Relaxed surfaces of CaGdZn4 (Imm2)

Miller indices refer to the conventional cell with roughly a = 4.5 Å, b = 7.2 Å, c = 7.6 Å. A slab's termination, or an adsorbate's site, needn't be the most stable one. Unless it was free, the lattice is the bulk crystal's, which may come from another functional.

A (011) slab (4 Ca, 4 Gd and 16 Zn atoms), relaxed in RPBE with the first 12 atoms held:
24
Lattice="5.8279 0 0 -2.2202 8.4264 0 0 0 23.843" pbc="T T F"
Zn 4.623 3.006 9.819
Zn 0.599 7.219 9.819
Ca 5.823 0.002 10.758
Zn 2.924 1.242 10.8
Ca 1.799 4.215 10.758
Zn -1.1 5.455 10.8
Gd 4.534 3.047 13.043
Gd 0.51 7.26 13.043
Zn 1.672 1.78 13.081
Zn 3.475 5.993 13.081
Zn 5.662 0.072 13.906
Zn 1.638 4.286 13.906
Gd 3.784 0.874 7.81
Gd -0.24 5.087 7.81
Zn 2.77 3.801 7.857
Zn -1.254 8.014 7.857
Zn 0.882 2.114 8.412
Zn 2.686 6.328 8.412
Zn 3.509 0.992 15.233
Zn -0.515 5.205 15.233
Zn 3.457 3.505 15.881
Zn -0.567 7.719 15.881
Ca 0.606 2.234 16.139
Ca 2.41 6.447 16.139

A (011) slab (4 Ca, 4 Gd and 16 Zn atoms), relaxed in RPBE with the first 12 atoms held:
24
Lattice="5.8279 0 0 -2.2202 8.4264 0 0 0 23.843" pbc="T T F"
Gd 3.784 0.874 6.56
Zn 2.77 3.801 6.607
Gd -0.24 5.087 6.56
Zn -1.254 8.014 6.607
Zn 0.882 2.114 7.162
Zn 2.686 6.328 7.162
Zn 4.623 3.006 8.569
Zn 0.599 7.219 8.569
Ca 5.823 0.002 9.508
Ca 1.799 4.215 9.508
Zn 2.924 1.242 9.55
Zn -1.1 5.455 9.55
Gd 4.564 3.034 11.714
Gd 0.54 7.247 11.714
Zn 1.665 1.784 11.858
Zn 3.469 5.997 11.858
Zn 5.617 0.092 12.691
Zn 1.593 4.306 12.691
Zn 3.469 1.009 13.95
Zn -0.555 5.223 13.95
Zn 3.419 3.523 14.566
Zn -0.605 7.736 14.566
Ca 0.566 2.252 14.889
Ca 2.37 6.465 14.889

A (011) slab (4 Ca, 4 Gd and 16 Zn atoms), relaxed in RPBE with the first 12 atoms held:
24
Lattice="5.8279 0 0 -2.2202 8.4264 0 0 0 23.843" pbc="T T F"
Ca 0.606 2.234 6.454
Ca 2.41 6.447 6.454
Zn 3.457 3.505 6.712
Zn -0.567 7.719 6.712
Zn 3.509 0.992 7.36
Zn -0.515 5.205 7.36
Zn 5.662 0.072 8.687
Zn 1.638 4.286 8.687
Zn 1.672 1.78 9.512
Zn 3.475 5.993 9.512
Gd 4.534 3.047 9.55
Gd 0.51 7.26 9.55
Ca 5.823 0.002 11.806
Zn 2.957 1.228 11.78
Ca 1.799 4.215 11.806
Zn -1.067 5.441 11.78
Zn 4.661 2.987 12.778
Zn 0.637 7.201 12.778
Zn 0.92 2.097 14.168
Zn 2.724 6.31 14.168
Zn 2.811 3.782 14.704
Zn -1.213 7.995 14.704
Gd 3.826 0.853 14.772
Gd -0.198 5.067 14.772

A (011) slab with Cl added as an adsorbate (8 Ca, 1 Cl, 8 Gd and 32 Zn atoms, net moment 0.1 μB), relaxed in RPBE with the first 24 atoms held:
49
Lattice="3.6077 8.4264 0 -8.0481 8.4264 0 0 0 23.843" pbc="T T F"
Ca 0.606 2.234 6.454
Ca -3.418 6.447 6.454
Ca 2.41 6.447 6.454
Ca -1.614 10.661 6.454
Zn -2.371 3.505 6.712
Zn -6.395 7.719 6.712
Zn -0.567 7.719 6.712
Zn -4.591 11.932 6.712
Zn -0.515 5.205 7.36
Zn -4.539 9.418 7.36
Zn 1.289 9.418 7.36
Zn -2.735 13.632 7.36
Zn 1.638 4.286 8.687
Zn -2.386 8.499 8.687
Zn 3.442 8.499 8.687
Zn -0.582 12.712 8.687
Zn -2.352 5.993 9.512
Zn -6.376 10.206 9.512
Zn -0.549 10.206 9.512
Zn -4.573 14.42 9.512
Gd -1.294 3.047 9.55
Gd -5.318 7.26 9.55
Gd 0.51 7.26 9.55
Gd -3.514 11.473 9.55
Ca 1.783 4.22 11.747
Ca -4.045 4.267 11.803
Zn -1.072 5.442 11.778
Ca -2.273 8.404 11.803
Ca 3.598 8.429 11.793
Zn -5.106 9.654 11.812
Zn 0.712 9.665 11.771
Zn -3.299 13.876 11.811
Zn -3.415 11.425 12.746
Zn -1.158 2.98 12.768
Zn 0.647 7.199 12.769
Zn -5.211 7.209 12.879
Zn -1.228 10.493 13.972
Zn -7.129 10.475 14.159
Zn -5.288 14.769 14.155
Zn -3.183 6.343 14.287
Zn -5.36 12.259 14.532
Zn -3.006 3.785 14.657
Zn -6.975 7.967 14.737
Zn -1.207 7.984 14.656
Gd 1.618 9.274 14.744
Gd -0.216 5.074 14.761
Gd -4.128 9.465 14.971
Gd -2.492 13.295 14.967
Cl -3.344 11.393 16.879

A (011) slab with Cl added as an adsorbate (8 Ca, 1 Cl, 8 Gd and 32 Zn atoms, net moment 0.3 μB), relaxed in RPBE with the first 24 atoms held:
49
Lattice="3.6077 8.4264 0 -8.0481 8.4264 0 0 0 23.843" pbc="T T F"
Zn -3.057 3.801 6.607
Gd -0.24 5.087 6.56
Zn -7.081 8.014 6.607
Zn -1.254 8.014 6.607
Gd -4.265 9.301 6.56
Gd 1.563 9.301 6.56
Zn -5.278 12.228 6.607
Gd -2.461 13.514 6.56
Zn 0.882 2.114 7.162
Zn -3.142 6.328 7.162
Zn 2.686 6.328 7.162
Zn -1.338 10.541 7.162
Zn -1.205 3.006 8.569
Zn -5.229 7.219 8.569
Zn 0.599 7.219 8.569
Zn -3.425 11.432 8.569
Ca 1.799 4.215 9.508
Ca -2.225 8.428 9.508
Ca 3.603 8.428 9.508
Ca -0.421 12.642 9.508
Zn -1.1 5.455 9.55
Zn -5.124 9.668 9.55
Zn 0.704 9.668 9.55
Zn -3.32 13.881 9.55
Gd 0.539 7.249 11.7
Gd -5.275 7.253 11.713
Gd -3.479 11.448 11.713
Gd -1.302 3.052 11.773
Zn -4.589 14.426 11.814
Zn -2.353 6.016 11.874
Zn -6.38 10.208 11.869
Zn -0.566 10.194 11.87
Zn -0.62 12.728 12.625
Zn 1.603 4.312 12.674
Zn -2.434 8.52 12.73
Zn 3.398 8.505 12.672
Zn -2.803 13.66 13.812
Zn -0.522 5.252 13.914
Zn 1.25 9.393 13.912
Zn -4.544 9.42 13.978
Zn -2.256 3.457 14.549
Zn -6.419 7.725 14.523
Zn -4.613 11.944 14.524
Zn -0.634 7.748 14.561
Ca 0.636 2.221 14.887
Ca 2.364 6.466 14.861
Ca -3.478 6.378 14.983
Ca -1.606 10.751 14.981
Cl -3.877 4.15 16.646

A (011) slab with OH added as an adsorbate (8 Ca, 8 Gd, 1 H, 1 O and 32 Zn atoms, net moment 0.1 μB), relaxed in RPBE with the first 24 atoms held:
50
Lattice="3.6077 8.4264 0 -8.0481 8.4264 0 0 0 23.843" pbc="T T F"
Ca 0.606 2.234 6.454
Ca -3.418 6.447 6.454
Ca 2.41 6.447 6.454
Ca -1.614 10.661 6.454
Zn -2.371 3.505 6.712
Zn -6.395 7.719 6.712
Zn -0.567 7.719 6.712
Zn -4.591 11.932 6.712
Zn -0.515 5.205 7.36
Zn -4.539 9.418 7.36
Zn 1.289 9.418 7.36
Zn -2.735 13.632 7.36
Zn 1.638 4.286 8.687
Zn -2.386 8.499 8.687
Zn 3.442 8.499 8.687
Zn -0.582 12.712 8.687
Zn -2.352 5.993 9.512
Zn -6.376 10.206 9.512
Zn -0.549 10.206 9.512
Zn -4.573 14.42 9.512
Gd -1.294 3.047 9.55
Gd -5.318 7.26 9.55
Gd 0.51 7.26 9.55
Gd -3.514 11.473 9.55
Ca 1.795 4.215 11.812
Zn -1.093 5.452 11.77
Ca -8.042 8.421 11.777
Ca -2.221 8.492 11.814
Zn 0.764 9.642 11.753
Zn -5.089 9.665 11.797
Ca -0.464 12.593 11.814
Zn -3.294 13.856 11.799
Zn -5.211 7.208 12.686
Zn -1.16 2.987 12.774
Zn 0.641 7.194 12.773
Zn -3.41 11.423 12.891
Zn -3.024 6.276 13.951
Zn -7.097 10.574 14.201
Zn -5.343 14.679 14.206
Zn -1.424 10.575 14.366
Zn -7.27 8.09 14.616
Zn -3.037 3.791 14.696
Gd -0.198 5.066 14.738
Zn -1.236 8.003 14.698
Gd 1.534 9.309 14.755
Zn -5.154 12.172 14.78
Gd -4.359 9.006 14.959
Gd -2.312 13.776 14.962
O -5.386 7.282 16.261
H -5.775 7.448 17.137

A (011) slab with OH added as an adsorbate (8 Ca, 8 Gd, 1 H, 1 O and 32 Zn atoms, net moment 0.2 μB), relaxed in RPBE with the first 24 atoms held:
50
Lattice="3.6077 8.4264 0 -8.0481 8.4264 0 0 0 23.843" pbc="T T F"
Zn -3.057 3.801 6.607
Gd -0.24 5.087 6.56
Zn -7.081 8.014 6.607
Zn -1.254 8.014 6.607
Gd -4.265 9.301 6.56
Gd 1.563 9.301 6.56
Zn -5.278 12.228 6.607
Gd -2.461 13.514 6.56
Zn 0.882 2.114 7.162
Zn -3.142 6.328 7.162
Zn 2.686 6.328 7.162
Zn -1.338 10.541 7.162
Zn -1.205 3.006 8.569
Zn -5.229 7.219 8.569
Zn 0.599 7.219 8.569
Zn -3.425 11.432 8.569
Ca 1.799 4.215 9.508
Ca -2.225 8.428 9.508
Ca 3.603 8.428 9.508
Ca -0.421 12.642 9.508
Zn -1.1 5.455 9.55
Zn -5.124 9.668 9.55
Zn 0.704 9.668 9.55
Zn -3.32 13.881 9.55
Gd -1.276 3.041 11.712
Gd -5.29 7.226 11.715
Gd -3.47 11.48 11.715
Gd 0.508 7.263 11.768
Zn -6.4 10.217 11.809
Zn -2.361 5.989 11.885
Zn -0.55 10.22 11.887
Zn -4.582 14.425 11.874
Zn -2.454 8.53 12.565
Zn 1.586 4.288 12.679
Zn 3.405 8.536 12.68
Zn -0.624 12.732 12.746
Zn -4.64 9.462 13.798
Zn -0.566 5.184 13.934
Zn 1.269 9.472 13.935
Zn -2.726 13.628 14.004
Zn -6.417 7.73 14.545
Zn -4.615 11.942 14.545
Zn -2.462 3.546 14.615
Zn -0.452 7.671 14.578
Ca 0.547 2.259 14.866
Ca 2.433 6.439 14.877
Ca -3.362 6.647 14.984
Ca -1.72 10.483 14.984
O -2.019 8.342 16.009
H -1.632 8.174 16.885

A (011) slab with OH added as an adsorbate (8 Ca, 8 Gd, 1 H, 1 O and 32 Zn atoms, net moment 0.2 μB), relaxed in RPBE with the first 24 atoms held:
50
Lattice="3.6077 8.4264 0 -8.0481 8.4264 0 0 0 23.843" pbc="T T F"
Ca 0.606 2.234 6.454
Ca -3.418 6.447 6.454
Ca 2.41 6.447 6.454
Ca -1.614 10.661 6.454
Zn -2.371 3.505 6.712
Zn -6.395 7.719 6.712
Zn -0.567 7.719 6.712
Zn -4.591 11.932 6.712
Zn -0.515 5.205 7.36
Zn -4.539 9.418 7.36
Zn 1.289 9.418 7.36
Zn -2.735 13.632 7.36
Zn 1.638 4.286 8.687
Zn -2.386 8.499 8.687
Zn 3.442 8.499 8.687
Zn -0.582 12.712 8.687
Zn -2.352 5.993 9.512
Zn -6.376 10.206 9.512
Zn -0.549 10.206 9.512
Zn -4.573 14.42 9.512
Gd -1.294 3.047 9.55
Gd -5.318 7.26 9.55
Gd 0.51 7.26 9.55
Gd -3.514 11.473 9.55
Ca 1.78 4.218 11.768
Zn -1.087 5.453 11.781
Ca -2.257 8.441 11.806
Ca 3.586 8.437 11.769
Zn -5.105 9.658 11.784
Zn 0.714 9.66 11.782
Ca -0.436 12.648 11.79
Zn -3.314 13.878 11.817
Zn -1.167 2.987 12.759
Zn -5.184 7.229 12.807
Zn 0.655 7.193 12.761
Zn -3.402 11.388 12.808
Zn -3.08 6.292 14.112
Zn -7.114 10.517 14.128
Zn -1.27 10.518 14.113
Zn -5.301 14.726 14.128
Zn -7.039 7.991 14.634
Zn -1.169 7.976 14.649
Zn -5.234 12.21 14.631
Zn -2.993 3.772 14.674
Gd -0.179 5.051 14.75
Gd 1.631 9.276 14.752
Gd -2.405 13.486 14.782
Gd -4.183 9.26 15.165
O -4.064 9.216 17.217
H -3.999 9.185 18.178

A (011) slab (8 Ca, 8 Gd and 32 Zn atoms), relaxed in RPBE with the first 24 atoms held:
48
Lattice="3.6077 8.4264 0 -8.0481 8.4264 0 0 0 23.843" pbc="T T F"
Ca 0.606 2.234 6.454
Ca -3.418 6.447 6.454
Ca 2.41 6.447 6.454
Ca -1.614 10.661 6.454
Zn -2.371 3.505 6.712
Zn -6.395 7.719 6.712
Zn -0.567 7.719 6.712
Zn -4.591 11.932 6.712
Zn -0.515 5.205 7.36
Zn -4.539 9.418 7.36
Zn 1.289 9.418 7.36
Zn -2.735 13.632 7.36
Zn 1.638 4.286 8.687
Zn -2.386 8.499 8.687
Zn 3.442 8.499 8.687
Zn -0.582 12.712 8.687
Zn -2.352 5.993 9.512
Zn -6.376 10.206 9.512
Zn -0.549 10.206 9.512
Zn -4.573 14.42 9.512
Gd -1.294 3.047 9.55
Gd -5.318 7.26 9.55
Gd 0.51 7.26 9.55
Gd -3.514 11.473 9.55
Ca 1.79 4.217 11.802
Zn -1.077 5.444 11.78
Ca -2.233 8.431 11.802
Ca 3.595 8.43 11.803
Zn -5.1 9.656 11.777
Zn 0.729 9.656 11.778
Ca -0.43 12.643 11.802
Zn -3.296 13.87 11.776
Zn -1.178 2.99 12.778
Zn -5.201 7.204 12.778
Zn 0.627 7.204 12.778
Zn -3.395 11.416 12.774
Zn -3.11 6.311 14.157
Zn -7.136 10.524 14.16
Zn -1.305 10.525 14.158
Zn -5.331 14.739 14.16
Zn -3.029 3.787 14.704
Zn -7.051 7.999 14.708
Zn -1.225 8 14.704
Zn -5.252 12.214 14.7
Gd -0.211 5.07 14.771
Gd -4.233 9.287 14.767
Gd 1.593 9.283 14.769
Gd -2.433 13.493 14.767

A (011) slab (4 Ca, 4 Gd and 16 Zn atoms), relaxed in r2SCAN with the first 12 atoms held:
24
Lattice="5.6837 0 0 -2.1455 8.2272 0 0 0 23.6234" pbc="T T F"
Zn 4.493 2.941 9.761
Zn 0.578 7.055 9.761
Ca 5.662 0.009 10.714
Zn 2.826 1.225 10.707
Ca 1.747 4.123 10.714
Zn -1.089 5.338 10.707
Gd 4.469 2.96 12.909
Gd 0.554 7.073 12.909
Zn 1.679 1.723 12.974
Zn 3.449 5.837 12.974
Zn 5.585 0.047 13.798
Zn 1.67 4.16 13.798
Gd 3.69 0.851 7.794
Gd -0.225 4.965 7.794
Zn 2.705 3.717 7.909
Zn -1.209 7.83 7.909
Zn 0.864 2.063 8.447
Zn 2.633 6.177 8.447
Zn 3.466 0.949 15.035
Zn -0.449 5.063 15.035
Zn 3.422 3.402 15.634
Zn -0.492 7.515 15.634
Ca 0.639 2.162 15.995
Ca 2.408 6.276 15.995

A (121) slab (8 Ca, 8 Gd and 32 Zn atoms), relaxed in r2SCAN with the first 24 atoms held:
48
Lattice="8.5024 0 0 3.3313 10.8575 0 0 0 24.7361" pbc="T T F"
Zn 6.704 1.662 10.334
Zn 8.37 7.09 10.334
Zn 3.572 4.737 10.822
Zn 5.237 10.166 10.822
Gd 1.302 2.422 10.91
Gd 2.968 7.85 10.91
Zn 4.343 2.287 11.143
Ca 6.649 4.644 11.12
Zn 6.009 7.716 11.143
Ca 8.314 10.073 11.12
Zn 8.115 0.024 11.759
Zn 9.781 5.453 11.759
Zn 3.17 0.904 12.977
Zn 4.836 6.333 12.977
Zn 8.54 3.98 13.465
Zn 10.206 9.409 13.465
Gd 6.27 1.664 13.554
Gd 7.936 7.093 13.554
Zn 0.809 1.53 13.787
Ca 3.115 3.887 13.764
Zn 2.475 6.959 13.787
Ca 4.78 9.316 13.764
Zn 6.247 4.696 14.402
Zn 7.912 10.125 14.402
Zn 1.946 2.595 8.028
Zn 3.611 8.024 8.028
Zn 5.424 0.139 8.305
Ca 8.502 0.145 8.319
Zn 7.089 5.568 8.305
Ca 10.167 5.574 8.319
Gd 4.936 3.176 8.354
Gd 6.602 8.604 8.354
Zn 8.009 3.239 8.593
Zn 9.675 8.668 8.593
Zn 3.158 0.749 9.123
Zn 4.824 6.178 9.123
Zn 8.081 0.153 15.584
Zn 9.747 5.582 15.584
Gd 2.729 0.871 16.124
Zn 4.941 3.167 16.08
Gd 4.395 6.3 16.124
Zn 6.607 8.595 16.08
Zn 5.752 0.783 16.295
Zn 7.417 6.212 16.295
Ca 8.019 3.14 16.51
Ca 9.685 8.569 16.51
Zn 2.571 3.828 16.744
Zn 4.237 9.257 16.744

A (010) slab (6 Ca, 6 Gd and 24 Zn atoms), relaxed in r2SCAN with the first 12 atoms held:
36
Lattice="7.494 0 0 0 8.9558 0 0 0 24.8911" pbc="T T F"
Zn 6.523 2.232 11.326
Zn 6.523 6.709 11.326
Zn 5.252 4.474 11.411
Zn 5.252 8.952 11.411
Zn 1.505 2.236 12.082
Zn 1.505 6.714 12.082
Zn 2.776 0.001 12.167
Zn 2.776 4.479 12.167
Ca 7.461 0 13.565
Gd 4.309 2.239 13.565
Ca 7.461 4.478 13.565
Gd 4.309 6.717 13.565
Zn 1.451 2.231 8.021
Zn 2.825 4.47 7.983
Zn 1.451 6.709 8.021
Zn 2.825 8.948 7.983
Zn 5.353 4.47 8.406
Zn 5.353 8.948 8.406
Zn 6.479 2.231 8.494
Zn 6.479 6.709 8.494
Ca 3.771 2.233 9.932
Gd 0.534 4.469 9.948
Ca 3.771 6.71 9.932
Gd 0.534 8.947 9.948
Zn 2.752 4.475 15.011
Zn 2.752 8.952 15.011
Zn 1.509 2.237 15.177
Zn 1.509 6.715 15.177
Zn 5.226 4.473 15.64
Zn 5.226 8.951 15.64
Zn 6.495 2.24 15.741
Zn 6.495 6.718 15.741
Gd 0.468 4.47 17.013
Gd 0.468 8.948 17.013
Ca 3.812 2.237 17.258
Ca 3.812 6.715 17.258

A (031) slab (10 Ca, 10 Gd and 40 Zn atoms), relaxed in r2SCAN with the first 24 atoms held:
60
Lattice="8.9558 0 0 -2.2455 11.8145 0 0 0 26.8001" pbc="T T F"
Ca 0 7.162 12.191
Ca 4.478 7.162 12.191
Zn 2.246 0.235 12.303
Zn 6.724 0.235 12.303
Zn 0.004 1.471 12.613
Zn 4.482 1.471 12.613
Zn -0.001 4.059 12.656
Zn 4.477 4.059 12.656
Zn 2.241 5.242 13.128
Zn 6.719 5.242 13.128
Gd 2.239 10.16 13.161
Gd 6.717 10.16 13.161
Ca 2.245 2.478 14.497
Ca 6.723 2.478 14.497
Zn 2.246 7.365 14.609
Zn 6.724 7.365 14.609
Zn 0.004 8.601 14.92
Zn 4.482 8.601 14.92
Zn -0.001 11.189 14.962
Zn 4.477 11.189 14.962
Zn 0.009 0.558 15.434
Zn 4.487 0.558 15.434
Gd 0.007 5.476 15.467
Gd 4.484 5.476 15.467
Zn 2.23 9.567 7.777
Zn 6.707 9.567 7.777
Zn -0.009 10.658 8.043
Zn 4.469 10.658 8.043
Zn 2.234 1.429 8.359
Zn 6.712 1.429 8.359
Gd -0.008 7.678 8.604
Gd 4.47 7.678 8.604
Zn -0.002 2.801 8.809
Zn 4.476 2.801 8.809
Ca 2.232 11.797 9.908
Ca 6.71 11.797 9.908
Zn -0.002 4.987 10.075
Zn 4.476 4.987 10.075
Zn 2.233 6.138 10.152
Zn 6.711 6.138 10.152
Zn 2.231 8.696 10.351
Zn 6.709 8.696 10.351
Zn -0.004 9.888 10.828
Zn 4.474 9.888 10.828
Gd 2.237 3.08 10.886
Gd 6.715 3.08 10.886
Zn 0.011 2.706 16.84
Zn 4.488 2.706 16.84
Ca 2.242 9.61 16.876
Ca 6.72 9.61 16.876
Zn 2.243 3.925 17.204
Zn 6.721 3.925 17.204
Zn 2.246 6.472 17.381
Zn 6.724 6.472 17.381
Zn 0.006 7.62 17.47
Zn 4.484 7.62 17.47
Gd 2.249 0.946 17.603
Gd 6.727 0.946 17.603
Ca 0.007 4.87 18.991
Ca 4.484 4.87 18.991
